Relaxed point defects in V4Os (R-3m)

Each is one defect in a periodic cell, named by the atoms that it adds and removes. Nearby atoms may have rearranged, and its site needn't be the most stable one. Unless it was free, the lattice is the bulk crystal's, which may come from another functional.

One V vacancy (Os12V47), relaxed in r2SCAN:
59
Lattice="8.406 -2.4266 4.3267 8.406 2.4266 -4.3267 2.1015 6.0665 8.6534" pbc="T T T"
V 6.359 1.243 -0.888
V 10.453 1.241 -0.888
Os 4.199 0.008 0.006
Os 12.613 0.008 0.006
Os 10.514 3.645 0.01
V 8.406 2.43 0.787
V 4.209 2.423 0.868
V 12.603 2.422 0.867
V 2.028 1.173 1.801
V 6.311 1.222 1.753
V 10.502 1.221 1.754
V 14.783 1.174 1.8
V 8.406 4.843 1.756
V 4.177 0.001 2.564
V 8.406 0.012 2.573
V 12.636 0.001 2.566
V 6.318 3.631 2.573
V 10.497 3.627 2.573
V 14.715 3.617 2.567
V 4.201 2.422 3.445
V 12.613 2.42 3.445
V 16.81 2.368 3.44
V 6.301 -1.211 3.457
V 10.511 -1.214 3.458
V 8.405 2.416 3.463
V 10.505 6.063 3.46
Os 6.3 1.203 4.332
Os 10.513 1.201 4.332
Os 14.703 1.219 4.339
Os 8.416 4.85 4.337
Os 4.206 4.855 4.325
Os 12.599 4.851 4.331
V 8.406 -0.018 5.174
V 2.094 3.643 5.192
V 6.307 3.637 5.203
V 10.509 3.628 5.197
V 14.715 3.645 5.2
V 8.422 7.29 5.172
V 12.592 7.289 5.172
V 4.199 2.424 6.09
V 8.407 2.413 6.107
V 12.612 2.427 6.094
V 6.32 6.076 6.1
V 10.507 6.148 6.13
V 14.695 6.076 6.099
V 10.499 1.189 6.893
V 4.204 4.85 6.893
V 8.418 4.873 6.895
V 12.599 4.872 6.894
V 16.809 4.851 6.895
V 6.298 3.644 7.786
V 10.508 3.644 7.774
V 14.72 3.643 7.787
Os 8.403 2.429 8.654
Os 10.508 6.058 8.664
V 8.397 4.86 9.525
V 12.619 4.86 9.525
V 10.508 3.645 10.429
Os 10.507 3.64 12.976

One Os vacancy (Os11V48), relaxed in r2SCAN:
59
Lattice="8.406 -2.4266 4.3267 8.406 2.4266 -4.3267 2.1015 6.0665 8.6534" pbc="T T T"
V 8.407 2.425 -1.775
V 6.3 1.209 -0.875
V 10.514 1.21 -0.875
Os 8.407 0.011 -0.02
Os 10.512 3.644 -0.006
V 4.201 2.426 0.867
V 8.407 2.423 0.873
V 12.609 2.427 0.867
V 2.085 1.201 1.747
V 14.731 1.203 1.749
V 6.317 1.203 1.753
V 10.496 1.203 1.752
V 8.409 4.875 1.754
V 8.407 -0.083 2.529
V 4.216 -0.009 2.548
V 12.598 -0.008 2.547
V 10.509 3.657 2.547
V 6.3 3.642 2.558
V 14.716 3.64 2.556
V 4.196 2.421 3.448
V 8.405 2.44 3.449
V 12.612 2.429 3.445
V 6.278 -1.198 3.473
V 10.537 -1.198 3.471
V 16.82 2.419 3.457
V 10.509 6.036 3.47
Os 6.313 1.217 4.318
Os 10.5 1.217 4.313
Os 14.708 1.215 4.322
Os 8.401 4.864 4.319
Os 12.616 4.863 4.317
V 8.409 -0.015 5.167
V 6.3 3.649 5.207
V 10.508 3.64 5.191
V 14.716 3.649 5.206
V 2.102 3.712 5.212
V 8.418 7.291 5.169
V 12.599 7.289 5.17
V 4.205 2.448 6.077
V 8.414 2.433 6.076
V 12.6 2.435 6.074
V 6.289 6.065 6.078
V 10.508 6.083 6.068
V 14.727 6.064 6.079
V 10.508 1.221 6.892
V 12.601 4.848 6.893
V 4.129 4.895 6.856
V 8.415 4.851 6.894
V 16.887 4.898 6.856
V 6.311 3.649 7.78
V 10.508 3.643 7.844
V 14.707 3.646 7.78
Os 8.398 2.42 8.631
Os 12.618 2.422 8.631
Os 6.309 6.058 8.643
Os 14.707 6.059 8.643
V 8.47 4.82 9.543
V 12.547 4.819 9.543
V 10.509 3.643 12.866
